Relaxed point defects in CdIn4As4Se (R3m)

Each is one defect in a periodic cell, named by the atoms that it adds and removes. Nearby atoms may have rearranged, and its site needn't be the most stable one. Unless it was free, the lattice is the bulk crystal's, which may come from another functional.

In in place of one Se atom (As28Cd7In29Se6, charge -3), relaxed in r2SCAN+rVV10:
70
Lattice="-8.5987 -7.4467 0 2.1497 -11.17 0 0 -2.4822 17.6174" pbc="T T T"
Cd -2.338 -11.401 0.001
Cd 2.047 -11.007 0.007
Cd -4.225 -7.351 0.072
As -4.27 -14.933 2.53
As -6.461 -11.088 2.536
As -6.467 -18.576 2.605
As -2.198 -11.183 2.596
As -0.098 -7.501 2.576
As -2.154 -3.73 2.587
As -4.322 -7.434 2.657
In -6.465 -16.08 3.425
In -4.359 -12.452 3.389
In -0.01 -12.416 3.414
In 0.032 -4.996 3.365
In -6.475 -8.689 3.5
In -2.181 -8.715 3.523
In -4.31 -4.949 3.509
As 0.005 -4.972 6.049
As -6.451 -16.123 6.09
As -4.318 -12.418 6.068
As 0.004 -12.403 6.08
As -6.463 -8.658 6.152
As -2.178 -8.72 6.171
As -4.281 -4.96 6.16
In -4.299 -17.353 7.006
In -6.452 -13.655 6.976
In -2.146 -13.636 6.959
In -4.329 -9.964 6.996
In 0.021 -9.937 6.979
In -2.118 -6.222 6.983
In -0.001 -2.507 6.958
As -4.318 -17.352 9.642
As -6.446 -13.659 9.615
As -2.137 -13.618 9.599
As -4.314 -9.932 9.637
As 0.024 -9.905 9.619
As -2.139 -6.214 9.621
As 0.002 -2.484 9.602
In -6.446 -18.637 10.543
In -4.267 -14.871 10.524
In -6.452 -11.194 10.499
In -2.121 -11.147 10.488
In -4.304 -7.44 10.488
In -2.144 -3.73 10.466
In 0.012 -7.44 10.567
As -4.338 -14.91 13.143
As -6.427 -11.199 13.128
As -2.102 -11.13 13.119
As -4.307 -7.437 13.126
As -2.119 -3.724 13.096
As -6.43 -18.519 13.163
As 0.123 -7.512 13.184
In -2.145 -16.1 13.94
In -4.225 -12.43 13.939
In 0.072 -12.411 13.94
In -6.478 -8.709 13.933
In -2.106 -8.632 13.957
In 0.011 -5.024 13.959
In -6.341 -16.141 14.531
Se -0.208 -12.604 16.545
Se -6.429 -8.873 16.55
Se -2.078 -16.293 16.554
Se -4.159 -12.248 16.556
Se -2.162 -8.642 16.575
Se -0.016 -4.77 16.569
In -6.531 -16.048 17.223
Cd -4.33 -17.523 17.436
Cd -6.38 -13.432 17.433
Cd -0.06 -10.135 17.495
Cd -2.009 -6.189 17.599

In in place of one Se atom (As28Cd7In29Se6, charge +2, atomic moments summing to 0.6 μB), loosely relaxed in r2SCAN+rVV10:
70
Lattice="-8.5987 -7.4467 0 2.1497 -11.17 0 0 -2.4822 17.6174" pbc="T T T"
Cd -3.833 -15.169 0.022
Cd -0.461 -7.688 0.035
Cd -6.446 -10.622 0.057
In -6.444 -13.639 0.707
As -4.317 -7.447 2.517
As -6.47 -18.659 2.561
As -4.319 -14.877 2.572
As -6.452 -11.193 2.596
As -2.111 -11.144 2.551
As 0.021 -7.417 2.583
As -2.186 -3.696 2.558
In -6.441 -16.22 3.473
In -4.215 -12.375 3.479
In -0.007 -12.421 3.507
In -2.197 -8.695 3.463
In -6.443 -8.646 3.48
In -4.254 -5.013 3.478
In -0.073 -4.921 3.502
As -6.448 -16.129 6.092
As -4.3 -12.408 6.098
As -0.015 -12.416 6.13
As -6.45 -8.699 6.1
As -2.135 -8.669 6.088
As -4.314 -4.961 6.108
As -0.006 -4.953 6.122
In -4.302 -17.392 6.965
In -6.443 -13.658 6.96
In -2.16 -13.663 6.999
In -4.277 -9.929 6.951
In 0.012 -9.936 6.964
In -2.148 -6.208 6.987
In -0.001 -2.476 6.993
As -4.296 -17.379 9.599
As -6.451 -13.653 9.596
As -2.182 -13.675 9.638
As -4.292 -9.928 9.582
As -0.005 -9.932 9.598
As -2.123 -6.22 9.628
As 0 -2.451 9.631
In -6.439 -11.173 10.429
In -2.146 -11.186 10.442
In -4.286 -7.457 10.441
In -2.141 -3.733 10.43
In -6.442 -18.582 10.491
In -4.335 -14.928 10.503
In 0.042 -7.481 10.495
As -6.439 -11.172 13.074
As -2.139 -11.171 13.087
As -4.302 -7.438 13.086
As -2.136 -3.725 13.073
As -6.44 -18.506 13.157
As -4.39 -14.944 13.17
As 0.091 -7.514 13.169
In -2.159 -16.114 13.845
In -4.277 -12.446 13.846
In 0.052 -12.412 13.838
In -6.47 -8.691 13.845
In 0.015 -5.012 13.836
In -2.131 -8.677 13.856
In -6.432 -16.152 14.462
Se -2.088 -16.108 16.504
Se -4.242 -12.404 16.51
Se -0.015 -12.447 16.5
Se -6.507 -8.755 16.508
Se -2.216 -8.636 16.518
Se -0.033 -4.928 16.498
Cd -4.331 -9.932 17.535
Cd -2.148 -13.678 17.587
Cd 2.089 -13.642 17.599
Cd -2.108 -6.185 17.595

In in place of one Se atom (As28Cd7In29Se6, charge -2, atomic moments summing to 0.5 μB), relaxed in r2SCAN+rVV10:
70
Lattice="-8.5987 -7.4467 0 2.1497 -11.17 0 0 -2.4822 17.6174" pbc="T T T"
Cd -6.633 -11.045 0.035
Cd -4.36 -7.59 0.014
Cd -0.216 -7.365 0.032
As -6.426 -18.629 2.58
As -4.206 -14.977 2.573
As -6.425 -11.157 2.646
As -2.14 -11.214 2.574
As -4.276 -7.488 2.612
As -2.112 -3.765 2.586
As -0.041 -7.517 2.651
In -6.401 -16.143 3.419
In -4.275 -12.5 3.404
In 0.033 -12.449 3.417
In 0.042 -5.023 3.441
In -2.154 -8.767 3.517
In -6.426 -8.702 3.497
In -4.243 -5.015 3.502
As -6.436 -16.154 6.082
As -4.291 -12.443 6.073
As 0.022 -12.429 6.073
As -6.445 -8.693 6.14
As -4.267 -4.995 6.145
As 0.01 -5.001 6.098
As -2.162 -8.734 6.16
In -2.122 -13.669 6.945
In -4.285 -17.387 6.985
In -6.428 -13.687 6.966
In -4.306 -9.987 6.991
In 0.028 -9.963 6.967
In -2.121 -6.247 6.998
In 0.013 -2.527 6.957
As -4.317 -17.381 9.618
As -6.45 -13.681 9.605
As -2.139 -13.642 9.584
As -4.314 -9.952 9.632
As 0.005 -9.941 9.608
As -2.159 -6.222 9.628
As 0.004 -2.51 9.595
In -6.448 -18.66 10.495
In -4.27 -14.901 10.476
In -6.452 -11.216 10.492
In -2.138 -11.181 10.492
In -4.314 -7.464 10.485
In -0.006 -7.466 10.506
In -2.148 -3.734 10.469
As -6.443 -18.575 13.112
As -4.327 -14.924 13.089
As -6.442 -11.206 13.129
As -2.139 -11.169 13.134
As -4.325 -7.451 13.122
As 0.056 -7.504 13.122
As -2.136 -3.719 13.104
In -2.152 -16.12 13.931
In -6.484 -8.719 13.949
In -2.135 -8.668 13.937
In -0.003 -5.029 13.933
In -4.268 -12.467 13.951
In 0.047 -12.41 13.958
In -6.393 -16.156 14.288
Se -2.037 -16.184 16.55
Se -4.336 -12.506 16.578
Se -0.106 -12.358 16.583
Se -6.435 -8.802 16.57
Se -2.348 -8.692 16.555
Se -0.088 -4.816 16.555
In -6.461 -16.151 16.999
Cd -4.21 -17.451 17.522
Cd -2.181 -13.74 17.584
Cd 2.062 -13.518 17.599
Cd -2.082 -6.253 17.603

In in place of one As atom (As27Cd7In29Se7, charge -2), loosely relaxed in r2SCAN+rVV10:
70
Lattice="-8.5987 -7.4467 0 2.1497 -11.17 0 0 -2.4822 17.6174" pbc="T T T"
Cd -2.209 -11.229 0.035
Cd -6.47 -11.096 0.03
Cd 2.135 -11.143 -0.001
Cd -4.232 -7.461 0.017
As -6.452 -18.611 2.603
As -4.302 -14.886 2.595
As -2.172 -11.182 2.628
As -6.458 -11.147 2.623
As -0.002 -7.455 2.573
As -4.291 -7.438 2.609
As -2.137 -3.711 2.562
In -4.276 -4.952 3.437
In 0.001 -4.988 3.442
In -6.442 -16.136 3.462
In -4.313 -12.423 3.484
In 0.006 -12.418 3.461
In -6.442 -8.677 3.48
In -2.143 -8.694 3.457
As -6.448 -16.133 6.103
As -4.311 -12.411 6.127
As 0.001 -12.404 6.104
As -6.457 -8.675 6.12
As -2.174 -8.678 6.094
As -0.003 -4.992 6.084
As -4.273 -4.936 6.078
In -4.259 -17.354 6.956
In -6.448 -13.669 6.999
In -2.14 -13.645 6.99
In -4.305 -9.932 6.993
In -0.017 -9.918 6.957
In -2.149 -6.213 6.993
In 0.002 -2.521 6.955
As -4.292 -17.362 9.568
As -6.448 -13.654 9.635
As -2.151 -13.635 9.626
As -4.31 -9.93 9.63
As -0.011 -9.918 9.569
As -2.156 -6.206 9.633
As -0.006 -2.492 9.569
In -6.442 -18.622 10.477
In -4.284 -14.91 10.51
In -6.466 -11.172 10.509
In -2.133 -11.156 10.511
In 0.005 -7.465 10.51
In -4.315 -7.447 10.506
In -2.138 -3.72 10.498
As -0.129 -14.919 13.139
As -6.439 -11.217 13.15
As -4.274 -7.564 13.149
In -6.463 -18.593 13.163
As -4.254 -14.847 13.152
As -2.157 -11.148 13.154
As 0.046 -7.346 13.152
In -2.197 -16.269 13.934
In -2.048 -8.669 13.926
In -0.067 -4.886 13.92
In -6.408 -16.08 14.015
In -0.02 -12.456 14.02
In -4.27 -12.398 13.954
In -6.46 -8.75 14.03
Se -2.172 -16.169 16.582
Se -4.3 -12.406 16.599
Se -2.115 -8.681 16.577
Se -0.015 -4.923 16.574
Se -6.445 -16.043 16.687
Se -0.085 -12.458 16.688
Se -6.393 -8.73 16.694
Cd -4.329 -17.391 17.607
Cd 0.031 -9.945 17.584
Cd -2.141 -6.2 17.578

In in place of one As atom (As27Cd7In29Se7, charge -1, atomic moments summing to 0.6 μB), loosely relaxed in r2SCAN+rVV10:
70
Lattice="-8.5987 -7.4467 0 2.1497 -11.17 0 0 -2.4822 17.6174" pbc="T T T"
Cd -6.446 -18.597 0
Cd -4.285 -14.919 0.02
Cd -2.205 -11.224 0.037
Cd -6.457 -11.075 0.049
Cd -4.226 -7.469 0.019
Cd 0.002 -7.472 0.015
As -6.452 -18.613 2.599
As -4.294 -14.889 2.615
As -6.453 -11.154 2.633
As -2.169 -11.177 2.625
As -0.005 -7.461 2.605
As -4.292 -7.442 2.606
As -2.139 -3.715 2.568
In -4.272 -4.962 3.447
In 0.001 -4.987 3.44
In -6.438 -16.142 3.465
In -4.304 -12.423 3.487
In 0.003 -12.42 3.456
In -6.441 -8.679 3.472
In -2.152 -8.696 3.468
As -6.45 -16.133 6.108
As -4.307 -12.411 6.131
As -0.009 -12.407 6.099
As -6.455 -8.678 6.109
As -2.178 -8.675 6.104
As -0.004 -4.994 6.08
As -4.275 -4.944 6.089
In -4.266 -17.363 6.941
In -0.021 -9.921 6.938
In 0 -2.52 6.915
In -6.448 -13.665 6.988
In -2.143 -13.654 6.991
In -4.307 -9.933 6.986
In -2.143 -6.209 6.993
As -0.004 -2.52 9.529
As -4.29 -17.381 9.559
As -6.451 -13.652 9.633
As -2.161 -13.657 9.637
As -4.311 -9.931 9.626
As -0.023 -9.927 9.557
As -2.142 -6.207 9.639
In -6.454 -18.657 10.387
In -4.305 -14.934 10.488
In -6.463 -11.168 10.499
In -2.143 -11.171 10.487
In -4.301 -7.45 10.486
In 0.015 -7.48 10.494
In -2.132 -3.72 10.488
In -6.446 -18.64 13.077
As -4.321 -14.942 13.144
As -0.029 -14.828 13.141
As -2.259 -11.167 13.134
As -6.459 -11.137 13.149
As -4.212 -7.466 13.132
As 0.05 -7.398 13.15
In -2.132 -16.16 13.937
In -4.368 -12.459 13.95
In -2.075 -8.69 13.945
In -0.026 -4.906 13.946
In -0.111 -12.335 14.049
In -6.367 -8.634 14.045
In -6.465 -16.118 14.148
Se -2.158 -16.155 16.575
Se -4.298 -12.415 16.584
Se -2.114 -8.685 16.58
Se -0.009 -4.937 16.582
Se -0.066 -12.447 16.682
Se -6.384 -8.722 16.686
Se -6.442 -16.068 16.756
Cd -2.145 -6.202 17.591

In in place of one Cd atom (As28Cd6In29Se7, charge +1), relaxed in r2SCAN+rVV10:
70
Lattice="-8.5987 -7.4467 0 2.1497 -11.17 0 0 -2.4822 17.6174" pbc="T T T"
Cd -4.331 -14.865 0.021
Cd -6.41 -11.165 0.019
Cd -2.17 -11.199 0.018
In 2.145 -11.167 0.031
Cd -4.278 -7.462 0.025
Cd -0.007 -7.411 0.025
Cd -2.184 -3.723 0.023
As -6.453 -18.615 2.624
As -4.292 -14.89 2.603
As -6.458 -11.183 2.601
As -2.164 -11.161 2.601
As -4.296 -7.438 2.605
As -0.017 -7.443 2.606
As -2.152 -3.733 2.604
In -6.446 -16.095 3.464
In -4.297 -12.42 3.474
In -0.04 -12.441 3.463
In -6.404 -8.723 3.462
In -2.149 -8.696 3.48
In -4.295 -4.973 3.48
In 0.001 -4.974 3.48
As -6.453 -16.14 6.107
As -4.303 -12.406 6.116
As 0.004 -12.4 6.107
As -6.459 -8.68 6.106
As -2.158 -8.682 6.12
As -4.3 -4.955 6.12
As -0.005 -4.966 6.121
In -4.29 -17.378 6.973
In -6.443 -13.663 6.97
In -2.142 -13.649 6.973
In -4.301 -9.932 6.975
In -0.001 -9.929 6.977
In -2.149 -6.211 6.983
In 0.004 -2.49 6.971
As -4.3 -17.375 9.622
As -6.452 -13.654 9.62
As -2.148 -13.645 9.622
As -4.299 -9.927 9.625
As -0.002 -9.921 9.627
As -2.157 -6.206 9.632
As -0.002 -2.479 9.621
In -6.444 -18.621 10.473
In -4.292 -14.899 10.471
In -6.443 -11.179 10.468
In -2.14 -11.175 10.486
In -4.299 -7.457 10.49
In 0.004 -7.447 10.488
In -2.144 -3.729 10.474
As -6.453 -18.603 13.132
As -4.302 -14.89 13.124
As -6.442 -11.173 13.127
As -2.14 -11.168 13.146
As -4.311 -7.454 13.149
As -0.006 -7.433 13.148
As -2.163 -3.728 13.132
In -6.444 -16.129 13.971
In -2.158 -16.147 13.972
In -4.284 -12.422 13.966
In 0.02 -12.428 13.956
In -6.463 -8.704 13.954
In -2.145 -8.694 13.977
In 0.005 -4.951 13.955
Se -6.467 -16.116 16.595
Se -2.169 -16.146 16.595
Se -4.285 -12.402 16.591
Se 0.026 -12.424 16.623
Se -6.49 -8.705 16.622
Se -2.158 -8.678 16.6
Se -0.004 -4.921 16.622

Se in place of one As atom (As63Cd16In64Se17, charge +1), relaxed in r2SCAN+rVV10:
160
Lattice="-17.1973 0 0 -8.5987 -14.8933 0 -8.5987 4.9644 17.6174" pbc="T T T"
Cd -19.342 -11.167 0.001
Cd -15.051 -11.168 0.001
Cd -17.196 -7.451 0.002
Cd -12.896 -7.444 0.001
Cd -8.598 -7.439 0.002
Cd -4.3 -7.446 0.001
Cd -10.741 -3.727 0.003
Cd -6.455 -3.728 0.003
Cd -8.598 -0.003 0.002
As -23.624 -11.169 2.583
As -19.342 -11.167 2.593
As -15.053 -11.17 2.592
As -10.77 -11.171 2.581
As -21.489 -7.451 2.592
As -17.194 -7.454 2.593
As -12.902 -7.453 2.591
As -8.598 -7.449 2.591
As -19.334 -3.746 2.583
As -15.051 -3.746 2.583
As -10.743 -3.724 2.593
As -6.449 -3.728 2.593
Se -17.193 0.004 2.612
As -12.888 0.016 2.584
As -8.597 0.004 2.593
As -4.307 0.014 2.582
In -21.477 -12.401 3.479
In -17.197 -12.412 3.466
In -12.915 -12.406 3.477
In -25.795 -12.293 3.5
In -23.644 -8.677 3.461
In -19.343 -8.69 3.466
In -15.046 -8.692 3.466
In -10.746 -8.68 3.462
In -21.503 -4.972 3.462
In -17.192 -4.988 3.48
In -12.88 -4.975 3.463
In -8.596 -4.97 3.464
In -19.445 -1.305 3.502
In -14.94 -1.307 3.504
In -6.457 -1.252 3.462
In -10.736 -1.249 3.463
As -25.794 -12.422 6.128
As -21.484 -12.402 6.119
As -17.196 -12.406 6.111
As -12.908 -12.405 6.117
As -23.64 -8.689 6.108
As -19.342 -8.688 6.111
As -15.05 -8.69 6.111
As -10.753 -8.692 6.109
As -21.489 -4.966 6.108
As -17.194 -4.977 6.119
As -12.901 -4.967 6.109
As -8.597 -4.964 6.11
As -19.335 -1.234 6.128
As -15.055 -1.234 6.13
As -10.745 -1.235 6.109
As -6.448 -1.236 6.108
In -25.794 -9.916 6.973
In -21.49 -9.92 6.981
In -17.195 -9.929 6.978
In -12.902 -9.923 6.979
In -23.644 -6.204 6.968
In -19.348 -6.212 6.98
In -15.041 -6.214 6.981
In -10.745 -6.206 6.968
In -21.504 -2.488 6.974
In -17.194 -2.506 6.986
In -12.884 -2.489 6.975
In -8.596 -2.484 6.971
In -10.738 1.242 6.98
In -6.456 1.241 6.979
In -19.366 1.253 6.989
In -15.023 1.254 6.988
As -25.795 -9.934 9.619
As -21.493 -9.929 9.627
As -17.196 -9.929 9.624
As -12.898 -9.931 9.626
As -23.64 -6.208 9.617
As -19.343 -6.207 9.627
As -15.047 -6.207 9.627
As -10.752 -6.209 9.617
As -21.491 -2.479 9.62
As -17.195 -2.481 9.628
As -12.9 -2.48 9.62
As -8.597 -2.477 9.62
As -19.344 1.241 9.63
As -15.047 1.241 9.629
As -10.747 1.244 9.626
As -6.447 1.243 9.626
In -27.945 -11.168 10.487
In -23.642 -11.167 10.486
In -19.342 -11.169 10.487
In -15.048 -11.17 10.487
In -17.195 -7.451 10.487
In -12.899 -7.45 10.487
In -25.794 -7.446 10.474
In -21.491 -7.449 10.487
In -23.644 -3.725 10.474
In -19.346 -3.727 10.486
In -15.044 -3.727 10.486
In -10.745 -3.726 10.474
In -21.498 0 10.487
In -17.195 -0.001 10.493
In -12.892 -0.001 10.487
In -8.597 0.003 10.488
As -27.941 -11.17 13.135
As -23.648 -11.17 13.134
As -19.349 -11.172 13.14
As -15.042 -11.172 13.14
As -25.795 -7.447 13.124
As -21.495 -7.447 13.141
As -17.195 -7.444 13.139
As -12.897 -7.448 13.141
As -23.645 -3.723 13.125
As -19.347 -3.721 13.133
As -15.044 -3.721 13.134
As -10.747 -3.724 13.125
As -21.493 -0.003 13.135
As -17.195 -0.001 13.14
As -12.898 -0.004 13.134
As -8.597 0.001 13.142
In -27.94 -8.689 13.974
In -23.647 -8.689 13.973
In -19.343 -8.69 13.974
In -15.047 -8.69 13.976
In -25.793 -4.966 13.969
In -21.495 -4.962 13.973
In -17.195 -4.96 13.97
In -12.894 -4.963 13.974
In -23.642 -1.245 13.974
In -19.344 -1.242 13.98
In -15.046 -1.242 13.98
In -10.748 -1.245 13.974
In -21.489 2.478 13.972
In -17.195 2.48 13.981
In -12.901 2.478 13.971
In -8.596 2.484 13.976
Se -32.235 -8.682 16.615
Se -27.94 -8.683 16.596
Se -23.65 -8.683 16.595
Se -19.356 -8.681 16.614
Se -30.09 -4.962 16.596
Se -25.795 -4.963 16.59
Se -21.501 -4.96 16.595
Se -17.197 -4.953 16.591
Se -27.943 -1.245 16.596
Se -23.647 -1.243 16.596
Se -19.347 -1.24 16.598
Se -15.045 -1.241 16.598
Se -25.795 2.477 16.615
Se -21.488 2.48 16.594
Se -17.196 2.484 16.599
Se -12.905 2.477 16.593
Cd -17.198 -9.925 17.538
Cd -19.347 -6.184 17.604
Cd -15.048 -6.185 17.606
Cd -23.628 1.233 17.606
Cd -10.765 1.231 17.606
Cd -21.477 4.954 17.608
Cd -12.916 4.953 17.605
